Relaxed structures from a DFT study of a single Mo adatom on Os(0001)

They can include metastable forms and reference structures, such as a clean host or a free molecule. Learned potentials proposed many of the starting structures, and made any amorphous part.

A clean slab (Os64), relaxed in r2SCAN+rVV10 with the first 32 atoms held:
64
Lattice="10.9228 0 0 5.4614 9.4594 0 0 0 22" pbc="T T F"
Os 0 0 2
Os 2.731 0 2
Os 5.461 0 2
Os 8.192 0 2
Os 1.365 2.365 2
Os 4.096 2.365 2
Os 6.827 2.365 2
Os 9.557 2.365 2
Os 2.731 4.73 2
Os 5.461 4.73 2
Os 8.192 4.73 2
Os 10.923 4.73 2
Os 4.096 7.095 2
Os 6.827 7.095 2
Os 9.557 7.095 2
Os 12.288 7.095 2
Os 2.731 1.577 4.155
Os 5.461 1.577 4.155
Os 8.192 1.577 4.155
Os 10.923 1.577 4.155
Os 4.096 3.941 4.155
Os 6.827 3.941 4.155
Os 9.557 3.941 4.155
Os 12.288 3.941 4.155
Os 5.461 6.306 4.155
Os 8.192 6.306 4.155
Os 10.923 6.306 4.155
Os 13.654 6.306 4.155
Os 6.827 8.671 4.155
Os 9.557 8.671 4.155
Os 12.288 8.671 4.155
Os 15.019 8.671 4.155
Os 0 0 6.301
Os 2.731 0 6.301
Os 5.461 0 6.301
Os 8.192 0 6.301
Os 1.365 2.365 6.301
Os 4.096 2.365 6.301
Os 6.827 2.365 6.301
Os 9.557 2.365 6.301
Os 2.731 4.73 6.301
Os 5.461 4.73 6.301
Os 8.192 4.73 6.301
Os 10.923 4.73 6.301
Os 4.096 7.095 6.301
Os 6.827 7.095 6.301
Os 9.557 7.095 6.301
Os 12.288 7.095 6.301
Os 2.731 1.577 8.393
Os 5.461 1.577 8.393
Os 8.192 1.577 8.393
Os 10.923 1.577 8.393
Os 4.096 3.941 8.393
Os 6.827 3.941 8.393
Os 9.557 3.941 8.393
Os 12.288 3.941 8.393
Os 5.461 6.306 8.393
Os 8.192 6.306 8.393
Os 10.923 6.306 8.393
Os 13.654 6.306 8.393
Os 6.827 8.671 8.393
Os 9.557 8.671 8.393
Os 12.288 8.671 8.393
Os 15.019 8.671 8.393

A clean slab (Os64), relaxed in PBEsol with the first 32 atoms held:
64
Lattice="10.9136 0 0 5.4568 9.4515 0 0 0 21.9815" pbc="T T F"
Os 0 0 1.998
Os 2.728 0 1.998
Os 5.457 0 1.998
Os 8.185 0 1.998
Os 1.364 2.363 1.998
Os 4.093 2.363 1.998
Os 6.821 2.363 1.998
Os 9.549 2.363 1.998
Os 2.728 4.726 1.998
Os 5.457 4.726 1.998
Os 8.185 4.726 1.998
Os 10.914 4.726 1.998
Os 4.093 7.089 1.998
Os 6.821 7.089 1.998
Os 9.549 7.089 1.998
Os 12.278 7.089 1.998
Os 2.728 1.575 4.151
Os 5.457 1.575 4.151
Os 8.185 1.575 4.151
Os 10.914 1.575 4.151
Os 4.093 3.938 4.151
Os 6.821 3.938 4.151
Os 9.549 3.938 4.151
Os 12.278 3.938 4.151
Os 5.457 6.301 4.151
Os 8.185 6.301 4.151
Os 10.914 6.301 4.151
Os 13.642 6.301 4.151
Os 6.821 8.664 4.151
Os 9.549 8.664 4.151
Os 12.278 8.664 4.151
Os 15.006 8.664 4.151
Os 0 0 6.297
Os 2.728 0 6.297
Os 5.457 0 6.297
Os 8.185 0 6.297
Os 1.364 2.363 6.297
Os 4.093 2.363 6.297
Os 6.821 2.363 6.297
Os 9.549 2.363 6.297
Os 2.728 4.726 6.297
Os 5.457 4.726 6.297
Os 8.185 4.726 6.297
Os 10.914 4.726 6.297
Os 4.093 7.089 6.297
Os 6.821 7.089 6.297
Os 9.549 7.089 6.297
Os 12.278 7.089 6.297
Os 2.728 1.575 8.39
Os 5.457 1.575 8.39
Os 8.185 1.575 8.39
Os 10.914 1.575 8.39
Os 4.093 3.938 8.39
Os 6.821 3.938 8.39
Os 9.549 3.938 8.39
Os 12.278 3.938 8.39
Os 5.457 6.301 8.39
Os 8.185 6.301 8.39
Os 10.914 6.301 8.39
Os 13.642 6.301 8.39
Os 6.821 8.664 8.39
Os 9.549 8.664 8.39
Os 12.278 8.664 8.39
Os 15.006 8.664 8.39

A clean slab (Os64), relaxed in RPBE with the first 32 atoms held:
64
Lattice="11.0544 0 0 5.5272 9.5734 0 0 0 22.2651" pbc="T T F"
Os 0 0 2.024
Os 2.764 0 2.024
Os 5.527 0 2.024
Os 8.291 0 2.024
Os 1.382 2.393 2.024
Os 4.145 2.393 2.024
Os 6.909 2.393 2.024
Os 9.673 2.393 2.024
Os 2.764 4.787 2.024
Os 5.527 4.787 2.024
Os 8.291 4.787 2.024
Os 11.054 4.787 2.024
Os 4.145 7.18 2.024
Os 6.909 7.18 2.024
Os 9.673 7.18 2.024
Os 12.436 7.18 2.024
Os 2.764 1.596 4.205
Os 5.527 1.596 4.205
Os 8.291 1.596 4.205
Os 11.054 1.596 4.205
Os 4.145 3.989 4.205
Os 6.909 3.989 4.205
Os 9.673 3.989 4.205
Os 12.436 3.989 4.205
Os 5.527 6.382 4.205
Os 8.291 6.382 4.205
Os 11.054 6.382 4.205
Os 13.818 6.382 4.205
Os 6.909 8.776 4.205
Os 9.673 8.776 4.205
Os 12.436 8.776 4.205
Os 15.2 8.776 4.205
Os 0 0 6.375
Os 2.764 0 6.375
Os 5.527 0 6.375
Os 8.291 0 6.375
Os 1.382 2.393 6.375
Os 4.145 2.393 6.375
Os 6.909 2.393 6.375
Os 9.673 2.393 6.375
Os 2.764 4.787 6.375
Os 5.527 4.787 6.375
Os 8.291 4.787 6.375
Os 11.054 4.787 6.375
Os 4.145 7.18 6.375
Os 6.909 7.18 6.375
Os 9.673 7.18 6.375
Os 12.436 7.18 6.375
Os 2.764 1.596 8.492
Os 5.527 1.596 8.492
Os 8.291 1.596 8.492
Os 11.054 1.596 8.492
Os 4.145 3.989 8.492
Os 6.909 3.989 8.492
Os 9.673 3.989 8.492
Os 12.436 3.989 8.492
Os 5.527 6.382 8.492
Os 8.291 6.382 8.492
Os 11.054 6.382 8.492
Os 13.818 6.382 8.492
Os 6.909 8.776 8.492
Os 9.673 8.776 8.492
Os 12.436 8.776 8.492
Os 15.2 8.776 8.492
